Relaxed structures from a DFT study of N at the coincidence interface of Cu(111) with bcc Ta(110)

They can include metastable forms and reference structures, such as a clean host or a free molecule. Learned potentials proposed many of the starting structures, and made any amorphous part.

A periodic cell (Cu98NTa40), relaxed in r2SCAN with the first 24 atoms held:
139
Lattice="7.5846 4.379 0 -2.5282 8.7579 0 0.9129 1.7468 23.9855" pbc="T T T"
Ta 0.338 3.872 20.048
Ta 3.619 4.77 20.002
Ta 6.896 5.652 20.015
Ta 4.634 7.392 20.05
Ta -0.975 8.268 20.037
Ta 0.043 10.903 19.997
Ta 3.338 11.817 20.033
Ta 1.357 6.507 20.109
Ta 2.33 9.189 20.098
Ta 5.619 10.016 20.083
Cu 1.108 2.26 22.237
Cu 2.27 4.449 22.222
Cu 5.094 4.63 22.236
Cu 1.385 11.192 22.22
Cu 3.554 6.615 22.31
Cu 6.22 6.824 22.319
Cu 0.084 9.008 22.298
Cu 5.026 13.202 22.303
Cu 4.904 8.844 22.408
Cu 3.815 10.988 22.425
Cu 6.289 11.154 22.401
Cu 7.389 9.021 22.455
Cu 1.112 6.769 22.619
Cu 2.482 8.844 22.604
Cu 2.852 2.098 0.328
Cu 0.292 2.051 0.408
Cu 6.632 4.245 0.386
Cu 4.105 4.254 0.396
Cu -0.926 8.68 0.364
Cu 2.85 10.82 0.41
Cu 5.397 10.847 0.444
Cu 1.562 4.217 0.495
Cu 2.845 6.389 0.549
Cu 5.351 6.425 0.504
Cu 4.118 8.606 0.507
Cu 1.576 8.655 0.503
Cu -0.988 4.245 0.594
Cu 0.289 6.464 0.602
Cu 1.639 1.359 2.449
Cu 2.895 3.53 2.485
Cu 5.424 3.534 2.468
Cu 6.684 5.715 2.497
Cu 1.619 10.115 2.495
Cu 4.137 10.096 2.51
Cu 5.424 12.302 2.47
Cu 0.344 3.514 2.552
Cu -0.947 5.716 2.6
Cu 1.593 5.699 2.585
Cu 4.14 5.7 2.551
Cu 0.335 7.927 2.561
Cu 2.856 7.895 2.561
Cu 5.376 7.887 2.593
Cu 0.413 0.624 4.525
Cu 1.666 2.81 4.549
Cu 4.195 2.813 4.54
Cu 4.19 11.559 4.54
Cu 0.353 4.981 4.632
Cu 2.903 4.986 4.593
Cu 5.454 4.994 4.554
Cu -0.895 7.181 4.619
Cu 1.622 7.166 4.63
Cu 4.145 7.165 4.631
Cu 6.694 7.176 4.598
Cu 0.394 9.382 4.572
Cu 2.904 9.359 4.585
Cu 5.407 9.356 4.64
Cu 0.439 2.093 6.587
Cu 2.963 2.088 6.602
Cu 1.664 4.274 6.639
Cu 4.213 4.279 6.599
Cu 6.771 4.273 6.56
Cu 5.46 6.454 6.647
Cu -0.833 8.651 6.639
Cu 2.957 10.816 6.598
Cu 0.39 6.442 6.712
Cu 2.914 6.437 6.702
Cu 1.677 8.619 6.664
Cu 4.179 8.61 6.713
Cu 6.707 8.634 6.698
Cu 5.455 10.813 6.682
Cu 3.019 12.304 8.548
Cu 2.963 3.582 8.633
Cu 6.813 5.748 8.592
Cu 1.709 10.081 8.642
Cu 0.457 3.544 8.702
Cu 4.237 5.743 8.72
Cu -0.812 10.142 8.663
Cu 5.51 12.289 8.672
Cu -0.84 5.721 8.796
Cu 1.698 5.707 8.806
Cu 0.441 7.916 8.759
Cu 2.954 7.86 8.834
Cu 5.505 7.907 8.802
Cu 4.205 10.04 8.752
Cu 1.791 11.635 10.497
Cu 5.642 4.997 10.574
Cu -2.056 9.349 10.721
Cu 0.4 9.504 10.742
Cu 4.205 11.504 10.683
Cu 1.844 2.898 10.796
Cu 6.913 7.104 10.764
Cu -0.834 7.254 10.837
Cu 0.439 4.911 10.853
Cu 3.165 5.062 10.926
Cu 1.612 7.084 10.931
Cu 2.809 9.287 10.887
Cu 4.396 7.238 10.986
Cu 5.522 9.438 10.957
Ta 1.362 11.228 12.963
Ta 5.23 12.307 13.039
Ta 0.928 1.801 13.085
Ta 1.883 4.406 13.145
Ta 5.18 5.105 13.084
Ta 6.159 7.827 13.145
Ta 0.651 8.565 13.137
Ta -0.377 6.004 13.165
Ta 2.985 6.968 13.19
Ta 3.961 9.694 13.166
N 3.292 11.767 13.301
Ta 0.272 3.898 15.447
Ta 3.565 4.767 15.432
Ta 6.881 5.663 15.405
Ta 4.585 7.394 15.444
Ta 0.014 10.892 15.434
Ta 3.314 11.786 15.411
Ta 1.314 6.519 15.479
Ta -0.952 8.267 15.481
Ta 2.3 9.136 15.457
Ta 5.593 10.02 15.483
Ta 0.936 1.71 17.726
Ta 1.952 4.344 17.747
Ta 5.237 5.199 17.727
Ta 1.676 11.336 17.737
Ta -0.329 6.074 17.809
Ta 2.966 6.972 17.787
Ta 6.232 7.832 17.765
Ta 0.689 8.704 17.776
Ta 3.958 9.608 17.793
Ta 4.996 12.221 17.76

A periodic cell (Cu98NTa40), relaxed in r2SCAN with the first 24 atoms held:
139
Lattice="7.5846 4.379 0 -2.5282 8.7579 0 0.9129 1.7468 23.9855" pbc="T T T"
Ta 0.338 3.872 20.048
Ta 3.619 4.77 20.002
Ta 6.896 5.652 20.015
Ta 4.634 7.392 20.05
Ta -0.975 8.268 20.037
Ta 0.043 10.903 19.997
Ta 3.338 11.817 20.033
Ta 1.357 6.507 20.109
Ta 2.33 9.189 20.098
Ta 5.619 10.016 20.083
Cu 1.108 2.26 22.237
Cu 2.27 4.449 22.222
Cu 5.094 4.63 22.236
Cu 1.385 11.192 22.22
Cu 3.554 6.615 22.31
Cu 6.22 6.824 22.319
Cu 0.084 9.008 22.298
Cu 5.026 13.202 22.303
Cu 4.904 8.844 22.408
Cu 3.815 10.988 22.425
Cu 6.289 11.154 22.401
Cu 7.389 9.021 22.455
Cu 1.112 6.769 22.619
Cu 2.482 8.844 22.604
Cu 2.833 2.125 0.328
Cu 0.276 2.08 0.408
Cu 4.089 4.282 0.395
Cu 6.615 4.271 0.388
Cu -0.945 8.706 0.365
Cu 2.831 10.847 0.413
Cu 5.376 10.874 0.446
Cu 1.549 4.248 0.499
Cu 5.335 6.453 0.5
Cu 4.1 8.638 0.51
Cu 1.557 8.682 0.5
Cu -1.007 4.275 0.589
Cu 2.83 6.422 0.554
Cu 0.269 6.494 0.597
Cu 1.603 1.407 2.453
Cu 0.316 3.568 2.544
Cu 2.868 3.583 2.486
Cu 5.389 3.585 2.474
Cu 4.113 5.755 2.546
Cu 6.654 5.765 2.494
Cu 4.098 10.15 2.519
Cu 1.58 10.164 2.501
Cu 5.386 12.351 2.478
Cu -0.982 5.769 2.593
Cu 1.563 5.757 2.581
Cu 5.345 7.942 2.583
Cu 0.296 7.979 2.56
Cu 2.821 7.953 2.562
Cu 0.358 0.692 4.535
Cu 1.624 2.884 4.542
Cu 4.147 2.884 4.553
Cu 0.31 5.063 4.615
Cu 2.865 5.069 4.579
Cu 5.41 5.07 4.552
Cu -0.952 7.254 4.623
Cu 1.567 7.253 4.628
Cu 4.098 7.25 4.614
Cu 6.652 7.255 4.578
Cu 2.845 9.437 4.604
Cu 5.354 9.435 4.631
Cu 0.334 9.454 4.589
Cu 4.133 11.63 4.56
Cu 0.381 2.188 6.567
Cu 2.901 2.184 6.619
Cu 1.622 4.381 6.604
Cu 4.16 4.376 6.595
Cu 6.692 4.355 6.584
Cu 5.4 6.566 6.612
Cu 2.885 10.909 6.639
Cu 0.318 6.548 6.705
Cu 2.848 6.559 6.664
Cu -0.92 8.734 6.663
Cu 1.595 8.733 6.702
Cu 4.106 8.724 6.714
Cu 6.645 8.744 6.664
Cu 5.38 10.905 6.699
Cu 6.732 5.864 8.55
Cu 5.434 3.637 8.61
Cu 0.399 3.69 8.618
Cu 2.9 3.71 8.637
Cu 4.146 5.889 8.646
Cu 1.639 1.491 8.653
Cu 1.621 5.856 8.742
Cu 5.417 8.049 8.745
Cu 1.625 10.234 8.734
Cu 5.387 12.367 8.724
Cu -0.913 5.85 8.805
Cu 0.334 8.047 8.79
Cu 2.869 8.012 8.839
Cu 4.129 10.171 8.826
Cu 5.515 5.181 10.494
Cu 6.823 7.308 10.612
Cu 1.684 3.005 10.711
Cu 4.128 3.112 10.674
Cu 5.405 13.858 10.656
Cu 0.427 5.071 10.814
Cu 3.007 5.277 10.816
Cu 0.302 9.64 10.803
Cu 1.52 7.258 10.89
Cu -0.956 7.415 10.929
Cu 2.725 9.427 10.943
Cu 3.992 11.617 10.869
Cu 4.336 7.401 10.956
Cu 5.52 9.576 10.982
Ta 1.211 1.718 13.014
Ta 4.932 5.035 12.965
Ta 1.964 4.354 13.094
Ta 6.24 7.68 13.105
Ta 1.683 11.11 13.113
Ta 5.009 12.266 13.148
Ta -0.371 5.996 13.158
Ta 2.947 6.963 13.161
Ta 0.678 8.54 13.158
Ta 4.05 9.531 13.189
N 6.857 5.575 13.308
Ta 0.329 3.864 15.421
Ta 3.577 4.71 15.436
Ta 6.879 5.605 15.407
Ta 3.333 11.715 15.432
Ta 1.316 6.474 15.468
Ta 4.602 7.346 15.457
Ta -0.95 8.217 15.471
Ta 2.357 9.096 15.476
Ta 5.621 9.974 15.456
Ta 0.079 10.843 15.455
Ta 0.964 1.689 17.736
Ta 1.957 4.322 17.735
Ta 5.225 5.187 17.735
Ta 1.703 11.311 17.737
Ta -0.322 6.051 17.797
Ta 2.968 6.953 17.785
Ta 6.261 7.801 17.761
Ta 0.694 8.679 17.79
Ta 3.991 9.574 17.796
Ta 4.989 12.206 17.759

A periodic cell (Cu98NTa40), relaxed in r2SCAN with the first 24 atoms held:
139
Lattice="7.5846 4.379 0 -2.5282 8.7579 0 0.9129 1.7468 23.9855" pbc="T T T"
Ta 0.338 3.872 20.048
Ta 3.619 4.77 20.002
Ta 6.896 5.652 20.015
Ta 4.634 7.392 20.05
Ta -0.975 8.268 20.037
Ta 0.043 10.903 19.997
Ta 3.338 11.817 20.033
Ta 1.357 6.507 20.109
Ta 2.33 9.189 20.098
Ta 5.619 10.016 20.083
Cu 1.108 2.26 22.237
Cu 2.27 4.449 22.222
Cu 5.094 4.63 22.236
Cu 1.385 11.192 22.22
Cu 3.554 6.615 22.31
Cu 6.22 6.824 22.319
Cu 0.084 9.008 22.298
Cu 5.026 13.202 22.303
Cu 4.904 8.844 22.408
Cu 3.815 10.988 22.425
Cu 6.289 11.154 22.401
Cu 7.389 9.021 22.455
Cu 1.112 6.769 22.619
Cu 2.482 8.844 22.604
Cu 2.788 2.087 0.334
Cu 0.231 2.041 0.409
Cu 4.045 4.246 0.398
Cu 6.568 4.236 0.389
Cu -0.993 8.67 0.373
Cu 2.785 10.813 0.411
Cu 1.504 4.206 0.496
Cu 2.788 6.38 0.549
Cu 5.292 6.419 0.5
Cu 4.056 8.601 0.51
Cu 1.512 8.65 0.497
Cu 5.329 10.84 0.452
Cu -1.049 4.241 0.582
Cu 0.226 6.463 0.589
Cu 1.514 1.34 2.464
Cu 0.232 3.498 2.544
Cu 2.779 3.513 2.491
Cu 5.302 3.518 2.478
Cu 4.029 5.686 2.547
Cu 6.568 5.698 2.503
Cu 1.494 10.099 2.5
Cu 4.013 10.086 2.518
Cu 5.297 12.289 2.486
Cu -1.065 5.705 2.583
Cu 1.48 5.687 2.568
Cu 0.212 7.915 2.553
Cu 2.74 7.885 2.552
Cu 5.264 7.877 2.579
Cu 0.229 0.597 4.556
Cu 1.493 2.784 4.558
Cu 4.017 2.784 4.555
Cu 0.188 4.966 4.603
Cu 2.736 4.968 4.579
Cu 5.283 4.972 4.561
Cu -1.079 7.161 4.611
Cu 1.447 7.153 4.606
Cu 3.979 7.154 4.611
Cu 6.53 7.159 4.585
Cu 2.724 9.337 4.592
Cu 5.232 9.342 4.625
Cu 0.209 9.355 4.584
Cu 4.005 11.537 4.564
Cu 2.729 2.044 6.625
Cu 0.207 2.059 6.601
Cu 3.991 4.246 6.596
Cu 6.524 4.229 6.605
Cu 1.444 4.25 6.614
Cu 5.248 6.442 6.617
Cu 2.72 10.773 6.625
Cu 0.156 6.425 6.671
Cu 2.686 6.432 6.654
Cu -1.082 8.608 6.666
Cu 1.439 8.591 6.673
Cu 3.952 8.6 6.714
Cu 6.491 8.623 6.655
Cu 5.214 10.79 6.695
Cu 2.684 3.542 8.613
Cu 3.966 5.748 8.62
Cu 6.516 5.691 8.607
Cu 2.698 12.204 8.602
Cu 1.409 1.322 8.685
Cu 0.173 3.52 8.67
Cu 1.404 5.713 8.714
Cu 5.257 7.907 8.741
Cu 1.424 10.018 8.691
Cu 5.19 12.239 8.75
Cu -1.101 5.706 8.759
Cu 0.159 7.876 8.766
Cu 2.686 7.863 8.841
Cu 3.934 10.036 8.834
Cu 5.183 4.895 10.499
Cu 3.85 2.764 10.589
Cu 1.448 2.822 10.729
Cu 2.755 5.057 10.665
Cu 6.565 7.036 10.725
Cu 0.176 4.896 10.819
Cu -1.128 7.216 10.84
Cu 0.027 9.399 10.776
Cu 5.116 13.656 10.818
Cu 4.131 7.241 10.871
Cu 5.304 9.428 10.903
Cu 3.775 11.479 10.939
Cu 1.378 7.088 10.958
Cu 2.534 9.284 10.989
Ta 1.727 4.258 13.025
Ta 5.594 5.327 12.963
Ta 0.973 1.625 13.096
Ta 6.31 7.987 13.12
Ta 1.787 11.445 13.095
Ta -0.261 6.174 13.155
Ta 2.994 6.859 13.158
Ta 0.802 8.727 13.154
Ta 3.974 9.578 13.184
Ta 5.067 12.152 13.157
N 3.667 4.78 13.298
Ta 3.642 4.768 15.404
Ta 6.942 5.661 15.439
Ta 4.657 7.416 15.443
Ta 0.078 10.891 15.405
Ta 3.396 11.783 15.446
Ta 0.326 3.907 15.47
Ta 1.361 6.531 15.481
Ta -0.899 8.276 15.453
Ta 2.374 9.156 15.454
Ta 5.644 10.033 15.472
Ta 0.973 1.705 17.726
Ta 1.965 4.339 17.746
Ta 5.272 5.218 17.734
Ta 1.71 11.354 17.732
Ta -0.293 6.085 17.806
Ta 2.99 6.962 17.78
Ta 6.266 7.842 17.762
Ta 0.725 8.713 17.778
Ta 3.984 9.598 17.793
Ta 5.012 12.217 17.763

A periodic cell (Cu98NTa40), relaxed in r2SCAN with the first 24 atoms held:
139
Lattice="7.5846 4.379 0 -2.5282 8.7579 0 0.9129 1.7468 23.9855" pbc="T T T"
Ta 0.338 3.872 20.048
Ta 3.619 4.77 20.002
Ta 6.896 5.652 20.015
Ta 4.634 7.392 20.05
Ta -0.975 8.268 20.037
Ta 0.043 10.903 19.997
Ta 3.338 11.817 20.033
Ta 1.357 6.507 20.109
Ta 2.33 9.189 20.098
Ta 5.619 10.016 20.083
Cu 1.108 2.26 22.237
Cu 2.27 4.449 22.222
Cu 5.094 4.63 22.236
Cu 1.385 11.192 22.22
Cu 3.554 6.615 22.31
Cu 6.22 6.824 22.319
Cu 0.084 9.008 22.298
Cu 5.026 13.202 22.303
Cu 4.904 8.844 22.408
Cu 3.815 10.988 22.425
Cu 6.289 11.154 22.401
Cu 7.389 9.021 22.455
Cu 1.112 6.769 22.619
Cu 2.482 8.844 22.604
Cu 2.806 2.06 0.334
Cu 0.247 2.012 0.407
Cu 4.062 4.218 0.399
Cu 6.586 4.208 0.387
Cu -0.973 8.642 0.373
Cu 2.804 10.787 0.41
Cu 1.519 4.176 0.491
Cu 2.803 6.35 0.545
Cu 5.309 6.389 0.5
Cu 1.532 8.623 0.501
Cu 4.075 8.572 0.507
Cu 5.351 10.812 0.451
Cu -1.03 4.212 0.584
Cu 0.247 6.434 0.595
Cu 1.55 1.29 2.458
Cu 0.261 3.444 2.542
Cu 2.81 3.462 2.49
Cu 5.339 3.468 2.476
Cu 6.6 5.645 2.5
Cu 4.051 10.034 2.512
Cu 1.533 10.051 2.497
Cu 5.336 12.236 2.48
Cu 1.514 5.63 2.574
Cu 4.057 5.632 2.55
Cu -1.029 5.651 2.587
Cu 2.774 7.83 2.554
Cu 5.295 7.82 2.581
Cu 0.252 7.862 2.556
Cu 0.284 0.525 4.542
Cu 4.069 2.717 4.547
Cu 1.537 2.711 4.554
Cu 0.235 4.882 4.611
Cu 2.781 4.89 4.596
Cu 5.33 4.899 4.562
Cu -1.017 7.082 4.607
Cu 1.504 7.067 4.615
Cu 4.023 7.071 4.625
Cu 6.572 7.079 4.588
Cu 0.267 9.284 4.57
Cu 2.779 9.266 4.581
Cu 5.282 9.262 4.621
Cu 4.064 11.465 4.554
Cu 0.259 1.964 6.599
Cu 2.796 1.96 6.599
Cu 1.499 4.149 6.637
Cu 4.06 4.156 6.606
Cu 5.303 6.336 6.641
Cu -1.002 8.512 6.636
Cu 1.516 8.486 6.645
Cu 2.793 10.69 6.604
Cu 4.072 12.902 6.589
Cu 0.236 6.305 6.681
Cu 2.758 6.314 6.709
Cu 4.013 8.496 6.706
Cu 6.545 8.516 6.664
Cu 5.295 10.689 6.675
Cu 2.775 3.444 8.611
Cu 6.581 5.575 8.64
Cu 1.517 9.897 8.624
Cu -1.033 9.979 8.623
Cu 2.807 12.118 8.587
Cu 0.23 3.404 8.686
Cu 4.074 5.602 8.719
Cu 0.248 7.721 8.712
Cu 5.288 12.122 8.697
Cu -1.011 5.569 8.768
Cu 1.509 5.564 8.82
Cu 5.318 7.772 8.758
Cu 4.018 9.912 8.774
Cu 2.766 7.726 8.853
Cu 1.46 11.365 10.5
Cu 0.135 9.221 10.625
Cu 1.563 2.707 10.651
Cu 5.367 4.688 10.654
Cu 5.288 13.556 10.727
Cu 6.638 6.904 10.779
Cu -1.085 7.065 10.813
Cu 3.943 11.296 10.84
Cu 0.271 4.739 10.924
Cu 2.948 4.929 10.855
Cu 4.198 7.099 10.916
Cu 5.371 9.261 10.865
Cu 1.401 6.957 10.985
Cu 2.601 9.152 10.962
Ta 0.687 1.71 13.01
Ta 2.023 11.517 12.972
Ta 1.944 4.291 13.139
Ta 5.281 5.436 13.097
Ta 6.264 8.015 13.14
Ta 0.723 8.872 13.115
Ta 4.998 12.208 13.108
Ta -0.257 6.182 13.159
Ta 2.91 7.014 13.18
Ta 4.001 9.593 13.167
N 2.626 2.218 13.308
Ta 3.626 4.837 15.418
Ta -0.957 8.31 15.427
Ta 0.075 10.95 15.406
Ta 3.381 11.84 15.449
Ta 0.318 3.956 15.461
Ta 6.878 5.71 15.452
Ta 1.337 6.575 15.456
Ta 4.6 7.456 15.461
Ta 2.355 9.203 15.469
Ta 5.64 10.078 15.467
Ta 0.943 1.726 17.735
Ta 1.974 4.352 17.742
Ta 5.242 5.242 17.729
Ta 1.721 11.366 17.741
Ta -0.299 6.107 17.797
Ta 2.958 6.995 17.783
Ta 6.26 7.866 17.774
Ta 0.695 8.744 17.772
Ta 3.98 9.619 17.797
Ta 5.006 12.239 17.75

A periodic cell (Cu98NTa40), relaxed in r2SCAN with the first 24 atoms held:
139
Lattice="7.5846 4.379 0 -2.5282 8.7579 0 0.9129 1.7468 23.9855" pbc="T T T"
Ta 0.338 3.872 20.048
Ta 3.619 4.77 20.002
Ta 6.896 5.652 20.015
Ta 4.634 7.392 20.05
Ta -0.975 8.268 20.037
Ta 0.043 10.903 19.997
Ta 3.338 11.817 20.033
Ta 1.357 6.507 20.109
Ta 2.33 9.189 20.098
Ta 5.619 10.016 20.083
Cu 1.108 2.26 22.237
Cu 2.27 4.449 22.222
Cu 5.094 4.63 22.236
Cu 1.385 11.192 22.22
Cu 3.554 6.615 22.31
Cu 6.22 6.824 22.319
Cu 0.084 9.008 22.298
Cu 5.026 13.202 22.303
Cu 4.904 8.844 22.408
Cu 3.815 10.988 22.425
Cu 6.289 11.154 22.401
Cu 7.389 9.021 22.455
Cu 1.112 6.769 22.619
Cu 2.482 8.844 22.604
Cu 2.871 2.073 0.332
Cu 0.311 2.024 0.409
Cu 4.126 4.229 0.401
Cu 6.653 4.22 0.389
Cu -0.903 8.656 0.364
Cu 2.872 10.797 0.412
Cu 5.421 10.823 0.442
Cu 1.581 4.189 0.492
Cu 2.865 6.36 0.544
Cu 5.373 6.398 0.507
Cu 1.6 8.631 0.506
Cu 4.142 8.579 0.502
Cu -0.965 4.218 0.598
Cu 0.313 6.438 0.606
Cu 1.675 1.312 2.451
Cu 2.93 3.482 2.491
Cu 5.462 3.489 2.474
Cu 6.719 5.666 2.505
Cu -2.117 7.879 2.469
Cu 1.66 10.072 2.495
Cu 4.181 10.051 2.504
Cu 0.38 3.464 2.556
Cu 1.634 5.647 2.584
Cu -0.903 5.667 2.602
Cu 4.176 5.651 2.557
Cu 2.9 7.846 2.554
Cu 5.416 7.838 2.596
Cu 0.381 7.882 2.56
Cu 0.465 0.557 4.532
Cu 4.249 2.746 4.545
Cu 4.253 11.498 4.534
Cu 1.714 2.737 4.559
Cu 0.416 4.906 4.636
Cu 2.956 4.912 4.609
Cu 5.503 4.924 4.569
Cu -0.828 7.116 4.609
Cu 1.688 7.097 4.62
Cu 4.203 7.093 4.637
Cu 6.744 7.105 4.609
Cu 0.451 9.318 4.567
Cu 2.966 9.295 4.571
Cu 5.469 9.29 4.637
Cu 0.492 2.001 6.608
Cu 4.282 4.182 6.629
Cu 1.755 8.536 6.637
Cu -0.764 8.565 6.629
Cu 3.042 10.743 6.578
Cu 0.499 10.763 6.605
Cu 4.31 12.947 6.576
Cu -0.801 4.163 6.702
Cu 1.738 4.168 6.67
Cu 0.479 6.344 6.689
Cu 2.995 6.336 6.712
Cu 5.527 6.358 6.674
Cu 4.257 8.527 6.697
Cu 5.546 10.741 6.665
Cu -0.741 10.041 8.645
Cu 1.828 10.007 8.589
Cu 3.11 12.199 8.583
Cu 0.537 3.422 8.747
Cu 3.062 3.458 8.697
Cu 6.886 5.625 8.65
Cu 0.519 7.793 8.694
Cu 4.327 9.963 8.703
Cu 5.586 12.195 8.694
Cu -0.733 5.612 8.771
Cu 1.79 5.575 8.81
Cu 4.342 5.61 8.782
Cu 3.038 7.739 8.781
Cu 5.588 7.789 8.789
Cu 0.593 9.354 10.566
Cu 1.923 11.498 10.577
Cu 5.797 4.805 10.697
Cu 3.007 9.18 10.728
Cu 6.967 6.964 10.8
Cu -0.778 7.127 10.807
Cu -1.86 9.262 10.782
Cu 4.316 11.345 10.755
Cu 1.978 2.738 10.876
Cu 0.525 4.769 10.892
Cu 1.653 6.978 10.88
Cu 5.638 9.268 10.86
Cu 3.245 4.935 10.967
Cu 4.433 7.1 10.97
Ta 0.327 8.643 12.995
Ta 0.847 1.837 13.128
Ta 5.094 5.25 13.12
Ta 4.197 9.742 13.069
Ta 1.595 11.255 13.079
Ta 4.95 12.377 13.098
Ta 1.924 4.399 13.171
Ta -0.398 6.011 13.155
Ta 2.906 7.114 13.168
Ta 6.158 7.821 13.156
N 2.264 9.189 13.301
Ta 3.555 4.799 15.415
Ta 6.82 5.687 15.424
Ta 2.279 9.195 15.43
Ta 0.006 10.932 15.428
Ta 3.32 11.827 15.413
Ta 0.276 3.929 15.457
Ta 1.266 6.547 15.463
Ta 4.556 7.43 15.474
Ta -1.021 8.305 15.462
Ta 5.597 10.061 15.504
Ta 0.935 1.726 17.735
Ta 1.952 4.358 17.746
Ta 5.208 5.225 17.73
Ta 1.688 11.341 17.729
Ta -0.332 6.093 17.797
Ta 2.935 7 17.784
Ta 6.228 7.847 17.778
Ta 0.664 8.722 17.775
Ta 3.965 9.616 17.795
Ta 4.969 12.237 17.75

A periodic cell (Cu98NTa40), relaxed in r2SCAN with the first 24 atoms held:
139
Lattice="7.5846 4.379 0 -2.5282 8.7579 0 0.9129 1.7468 23.9855" pbc="T T T"
Ta 0.338 3.872 20.048
Ta 3.619 4.77 20.002
Ta 6.896 5.652 20.015
Ta 4.634 7.392 20.05
Ta -0.975 8.268 20.037
Ta 0.043 10.903 19.997
Ta 3.338 11.817 20.033
Ta 1.357 6.507 20.109
Ta 2.33 9.189 20.098
Ta 5.619 10.016 20.083
Cu 1.108 2.26 22.237
Cu 2.27 4.449 22.222
Cu 5.094 4.63 22.236
Cu 1.385 11.192 22.22
Cu 3.554 6.615 22.31
Cu 6.22 6.824 22.319
Cu 0.084 9.008 22.298
Cu 5.026 13.202 22.303
Cu 4.904 8.844 22.408
Cu 3.815 10.988 22.425
Cu 6.289 11.154 22.401
Cu 7.389 9.021 22.455
Cu 1.112 6.769 22.619
Cu 2.482 8.844 22.604
Cu 2.767 2.111 0.334
Cu 0.211 2.065 0.414
Cu 4.024 4.268 0.402
Cu 6.547 4.259 0.393
Cu -1.015 8.694 0.374
Cu 2.764 10.837 0.411
Cu 1.487 4.231 0.504
Cu 5.272 6.442 0.5
Cu 4.038 8.627 0.51
Cu 1.491 8.675 0.491
Cu 5.309 10.866 0.452
Cu -1.067 4.267 0.58
Cu 2.77 6.407 0.556
Cu 0.206 6.488 0.583
Cu 1.472 1.385 2.471
Cu 0.196 3.544 2.549
Cu 2.74 3.555 2.504
Cu 5.261 3.561 2.488
Cu 6.528 5.741 2.508
Cu 2.701 7.935 2.547
Cu 0.172 7.962 2.548
Cu 1.452 10.145 2.499
Cu 3.975 10.133 2.514
Cu 5.255 12.333 2.492
Cu 1.446 5.734 2.571
Cu 3.994 5.729 2.551
Cu -1.1 5.753 2.576
Cu 5.23 7.923 2.573
Cu 0.164 0.658 4.566
Cu 1.432 2.845 4.576
Cu 3.955 2.844 4.575
Cu 0.14 5.034 4.598
Cu 2.687 5.031 4.587
Cu 5.224 5.03 4.575
Cu -1.135 7.227 4.61
Cu 1.395 7.226 4.599
Cu 3.927 7.222 4.594
Cu 6.475 7.222 4.583
Cu 0.143 9.422 4.589
Cu 2.663 9.412 4.586
Cu 5.181 9.412 4.608
Cu 3.945 11.596 4.575
Cu 0.121 2.131 6.619
Cu 1.38 4.333 6.617
Cu 3.915 4.316 6.628
Cu 6.441 4.294 6.625
Cu 2.623 6.52 6.634
Cu 5.17 6.519 6.609
Cu 6.427 8.714 6.632
Cu 2.641 2.127 6.658
Cu 0.096 6.518 6.659
Cu -1.172 8.692 6.677
Cu 1.354 8.698 6.666
Cu 3.875 8.701 6.666
Cu 2.637 10.863 6.66
Cu 5.145 10.876 6.701
Cu 0.091 3.622 8.641
Cu 6.392 5.746 8.613
Cu 3.867 5.833 8.627
Cu 1.297 1.417 8.724
Cu 5.12 3.541 8.676
Cu 2.577 3.637 8.671
Cu -1.16 5.822 8.743
Cu 1.34 5.82 8.702
Cu 2.575 7.998 8.741
Cu 5.149 8.029 8.653
Cu 0.059 7.999 8.75
Cu 3.852 10.147 8.835
Cu 1.321 10.157 8.751
Cu 5.096 12.334 8.794
Cu 5.031 5.011 10.597
Cu 6.368 7.169 10.563
Cu 3.679 2.925 10.722
Cu 3.933 7.365 10.694
Cu 1.238 2.898 10.795
Cu 0.136 5.018 10.788
Cu 2.645 5.19 10.753
Cu 1.278 7.25 10.849
Cu -0.057 9.525 10.808
Cu 7.487 5.034 10.892
Cu -1.2 7.348 10.871
Cu 5.273 9.531 10.856
Cu 2.482 9.415 10.972
Cu 3.689 11.581 10.973
Ta 6.629 7.91 12.989
Ta 1.048 1.579 13.139
Ta 2.002 4.178 13.103
Ta 5.375 5.29 13.089
Ta -0.223 6.163 13.139
Ta 2.766 6.81 13.052
Ta 1.873 11.298 13.133
Ta 0.803 8.73 13.158
Ta 4.053 9.432 13.162
Ta 5.035 12.144 13.173
N 4.699 7.352 13.301
Ta 3.642 4.721 15.405
Ta 6.957 5.614 15.436
Ta 4.678 7.355 15.422
Ta 0.14 10.863 15.425
Ta 3.408 11.746 15.428
Ta 0.393 3.864 15.459
Ta 1.364 6.487 15.497
Ta -0.898 8.24 15.458
Ta 2.403 9.116 15.48
Ta 5.694 10.001 15.456
Ta 0.977 1.686 17.738
Ta 1.993 4.32 17.737
Ta 5.26 5.21 17.727
Ta 1.74 11.326 17.738
Ta -0.288 6.064 17.796
Ta 2.983 6.953 17.784
Ta 6.295 7.823 17.764
Ta 0.731 8.696 17.789
Ta 4.015 9.57 17.791
Ta 5.015 12.198 17.759
